Relaxed crystal structures

SrCaYTaO6 (P-1), relaxed in r2SCAN:
{"group": "P-1", "cell": {"a": 5.701, "b": 5.847, "c": 8.164, "alpha": 89.88, "beta": 89.79, "gamma": 89.85}, "sites": [["Sr", "2i", 0.0086, 0.5446, 0.2484], ["Ca", "2i", 0.4883, 0.0451, 0.251], ["Y", "1a", 0, 0, 0], ["Y", "1h", 0.5, 0.5, 0.5], ["Ta", "1b", 0, 0, 0.5], ["Ta", "1e", 0.5, 0.5, 0], ["O", "2i", 0.1055, 0.019, 0.7336], ["O", "2i", 0.187, 0.2798, 0.4524], ["O", "2i", 0.2148, 0.3128, 0.037], ["O", "2i", 0.282, 0.8123, 0.4432], ["O", "2i", 0.3193, 0.7845, 0.0598], ["O", "2i", 0.4162, 0.5524, 0.7658]]}

YMgAlSiO6 (Ibca), relaxed in r2SCAN:
{"group": "Ibca", "cell": {"a": 12.048, "b": 11.917, "c": 11.737}, "sites": [["Y", "8c", 0.1256, 0, 0.25], ["Y", "8d", 0.25, 0.1324, 0], ["Mg", "8e", 0, 0.25, 0.1287], ["Al", "8a", 0, 0, 0], ["Mg", "8b", 0.25, 0.25, 0.25], ["Al", "8c", 0.3763, 0, 0.25], ["Si", "8d", 0.25, 0.3794, 0], ["Si", "8e", 0, 0.25, 0.377], ["O", "16f", 0.9731, 0.0476, 0.1467], ["O", "16f", 0.153, 0.9664, 0.0458], ["O", "16f", 0.0488, 0.1558, 0.9686], ["O", "16f", 0.3041, 0.2056, 0.4074], ["O", "16f", 0.2201, 0.4055, 0.3105], ["O", "16f", 0.4105, 0.3035, 0.2127]]}

CaYAlHfO6 (P-1), relaxed in r2SCAN:
{"group": "P-1", "cell": {"a": 5.367, "b": 5.54, "c": 7.677, "alpha": 89.59, "beta": 89.58, "gamma": 90.2}, "sites": [["Ca", "2i", 0.0135, 0.548, 0.2504], ["Y", "2i", 0.4853, 0.0572, 0.249], ["Hf", "1a", 0, 0, 0], ["Hf", "1h", 0.5, 0.5, 0.5], ["Al", "1b", 0, 0, 0.5], ["Al", "1e", 0.5, 0.5, 0], ["O", "2i", 0.1022, 0.0265, 0.7398], ["O", "2i", 0.1995, 0.2794, 0.4466], ["O", "2i", 0.2187, 0.2986, 0.0514], ["O", "2i", 0.2921, 0.8088, 0.4504], ["O", "2i", 0.3137, 0.794, 0.0505], ["O", "2i", 0.4078, 0.5363, 0.7605]]}

DyYGaAlO6 (P-1), relaxed in r2SCAN:
{"group": "P-1", "cell": {"a": 5.212, "b": 5.434, "c": 7.457, "alpha": 90, "beta": 90.03, "gamma": 90.03}, "sites": [["Dy", "2i", 0.0158, 0.5617, 0.2498], ["Y", "2i", 0.4848, 0.0614, 0.2502], ["Ga", "1a", 0, 0, 0], ["Ga", "1h", 0.5, 0.5, 0.5], ["Al", "1b", 0, 0, 0.5], ["Al", "1e", 0.5, 0.5, 0], ["O", "2i", 0.0954, 0.0283, 0.7451], ["O", "2i", 0.1946, 0.2944, 0.4496], ["O", "2i", 0.2049, 0.3039, 0.0488], ["O", "2i", 0.2945, 0.8034, 0.4506], ["O", "2i", 0.3047, 0.7937, 0.051], ["O", "2i", 0.4041, 0.5285, 0.7549]]}

NdYGaAlO6 (P-1), relaxed in r2SCAN:
{"group": "P-1", "cell": {"a": 5.31, "b": 5.418, "c": 7.57, "alpha": 89.87, "beta": 90.15, "gamma": 90.51}, "sites": [["Nd", "2i", 0.0104, 0.5446, 0.2529], ["Y", "2i", 0.4885, 0.0508, 0.2548], ["Ga", "1a", 0, 0, 0], ["Al", "1h", 0.5, 0.5, 0.5], ["Al", "1b", 0, 0, 0.5], ["Ga", "1e", 0.5, 0.5, 0], ["O", "2i", 0.09, 0.0093, 0.7431], ["O", "2i", 0.2173, 0.283, 0.4613], ["O", "2i", 0.2067, 0.2927, 0.0411], ["O", "2i", 0.2883, 0.7901, 0.4548], ["O", "2i", 0.2991, 0.799, 0.0491], ["O", "2i", 0.4268, 0.5298, 0.7428]]}

YMgAlGeO6 (C2/c), relaxed in r2SCAN:
{"group": "I2/a", "cell": {"a": 11.871, "b": 12.155, "c": 12.256, "beta": 89.8}, "sites": [["Y", "4e", 0.25, 0.1215, 0], ["Y", "4e", 0.25, 0.625, 0], ["Y", "8f", -0.0004, 0.2488, 0.1305], ["Mg", "8f", 0.1297, 0.0159, 0.2732], ["Al", "4a", 0, 0, 0], ["Al", "4b", 0, 0.5, 0], ["Mg", "4d", 0.25, 0.25, 0.25], ["Mg", "4c", 0.25, 0.75, 0.25], ["Al", "4e", 0.25, 0.3728, 0], ["Al", "4e", 0.25, 0.8743, 0], ["Ge", "8f", -0.0005, 0.2494, 0.3789], ["Ge", "8f", 0.3784, -0.0008, 0.2495], ["O", "8f", 0.1454, 0.9702, 0.0346], ["O", "8f", 0.147, 0.0314, 0.4543], ["O", "8f", 0.0495, 0.1501, 0.9704], ["O", "8f", 0.0498, 0.8515, 0.5279], ["O", "8f", 0.9795, 0.0512, 0.1551], ["O", "8f", 0.9766, 0.9516, 0.3488], ["O", "8f", 0.4037, 0.3103, 0.211], ["O", "8f", 0.4059, 0.6965, 0.2855], ["O", "8f", 0.3098, 0.2201, 0.4052], ["O", "8f", 0.3085, 0.7793, 0.0942], ["O", "8f", 0.219, 0.4076, 0.3054], ["O", "8f", 0.2202, 0.5904, 0.1908]]}

HoErLuYO6 (Ibca), relaxed in r2SCAN:
{"group": "Ibca", "cell": {"a": 10.488, "b": 10.493, "c": 10.483}, "sites": [["Lu", "8b", 0.25, 0.25, 0.25], ["Y", "8c", 0.9671, 0, 0.25], ["Ho", "8d", 0.25, 0.9661, 0], ["Er", "8e", 0, 0.25, 0.9663], ["O", "16f", 0.39, 0.1544, 0.3804], ["O", "16f", 0.379, 0.389, 0.1525], ["O", "16f", 0.1527, 0.379, 0.3907]]}

DyHoErYO6 (Ibca), relaxed in r2SCAN:
{"group": "Ibca", "cell": {"a": 10.546, "b": 10.546, "c": 10.548}, "sites": [["Er", "8b", 0.25, 0.25, 0.25], ["Y", "8c", 0.9671, 0, 0.25], ["Ho", "8d", 0.25, 0.9666, 0], ["Dy", "8e", 0, 0.25, 0.9671], ["O", "16f", 0.3895, 0.1527, 0.3795], ["O", "16f", 0.3788, 0.3904, 0.1519], ["O", "16f", 0.1531, 0.3797, 0.3905]]}

CaYAlGeO6 (Ibca), relaxed in r2SCAN:
{"group": "Ibca", "cell": {"a": 12.376, "b": 12.513, "c": 12.369}, "sites": [["Y", "8c", 0.1226, 0, 0.25], ["Ca", "8d", 0.25, 0.1261, 0], ["Ca", "8e", 0, 0.25, 0.1245], ["Al", "8a", 0, 0, 0], ["Y", "8b", 0.25, 0.25, 0.25], ["Al", "8c", 0.3782, 0, 0.25], ["Ge", "8d", 0.25, 0.383, 0], ["Ge", "8e", 0, 0.25, 0.3832], ["O", "16f", 0.9725, 0.0404, 0.1473], ["O", "16f", 0.1483, 0.9699, 0.05], ["O", "16f", 0.0485, 0.1494, 0.9707], ["O", "16f", 0.3106, 0.2089, 0.4118], ["O", "16f", 0.2193, 0.412, 0.3068], ["O", "16f", 0.4127, 0.3123, 0.2109]]}

YMgAlGeO6 (Ibca), relaxed in r2SCAN:
{"group": "Ibca", "cell": {"a": 12.149, "b": 11.928, "c": 12.127}, "sites": [["Y", "8c", 0.1335, 0, 0.25], ["Mg", "8d", 0.25, 0.1241, 0], ["Y", "8e", 0, 0.25, 0.1256], ["Al", "8a", 0, 0, 0], ["Mg", "8b", 0.25, 0.25, 0.25], ["Al", "8c", 0.3787, 0, 0.25], ["Ge", "8d", 0.25, 0.376, 0], ["Ge", "8e", 0, 0.25, 0.3762], ["O", "16f", 0.9742, 0.0501, 0.148], ["O", "16f", 0.1512, 0.9739, 0.0482], ["O", "16f", 0.0463, 0.1484, 0.9696], ["O", "16f", 0.3094, 0.2214, 0.4093], ["O", "16f", 0.2153, 0.4047, 0.3079], ["O", "16f", 0.4049, 0.3074, 0.2159]]}

YMgAlGeO6 (C2), relaxed in r2SCAN:
{"group": "C2", "cell": {"a": 10.061, "b": 8.795, "c": 5.388, "beta": 104.28}, "sites": [["Mg", "2a", 0, 0.908, 0], ["Mg", "2b", 0, 0.0802, 0.5], ["Y", "2a", 0, 0.3038, 0], ["Y", "2b", 0, 0.6921, 0.5], ["Ge", "4c", 0.287, 0.0924, 0.9767], ["Al", "4c", 0.7137, 0.8922, 0.5221], ["O", "4c", 0.1099, 0.0912, 0.8841], ["O", "4c", 0.8913, 0.8918, 0.6197], ["O", "4c", 0.3674, 0.2573, 0.1071], ["O", "4c", 0.6261, 0.7331, 0.3847], ["O", "4c", 0.3599, 0.0299, 0.7265], ["O", "4c", 0.6406, 0.9587, 0.7753]]}

YMgAlGeO6 (P21/c), relaxed in r2SCAN:
{"group": "P2_1/n", "cell": {"a": 10.056, "b": 8.8, "c": 5.391, "beta": 104.29}, "sites": [["Mg", "4e", -0.0036, 0.9142, 0.2581], ["Y", "4e", -0.0002, 0.3059, 0.2621], ["Ge", "4e", 0.2883, 0.1002, 0.2278], ["Al", "4e", 0.7148, 0.0997, 0.2743], ["O", "4e", 0.1105, 0.099, 0.1311], ["O", "4e", 0.8917, 0.1005, 0.3658], ["O", "4e", 0.3708, 0.2638, 0.3595], ["O", "4e", 0.6293, 0.26, 0.1386], ["O", "4e", 0.3601, 0.036, 0.9759], ["O", "4e", 0.6412, 0.0354, 0.5264]]}
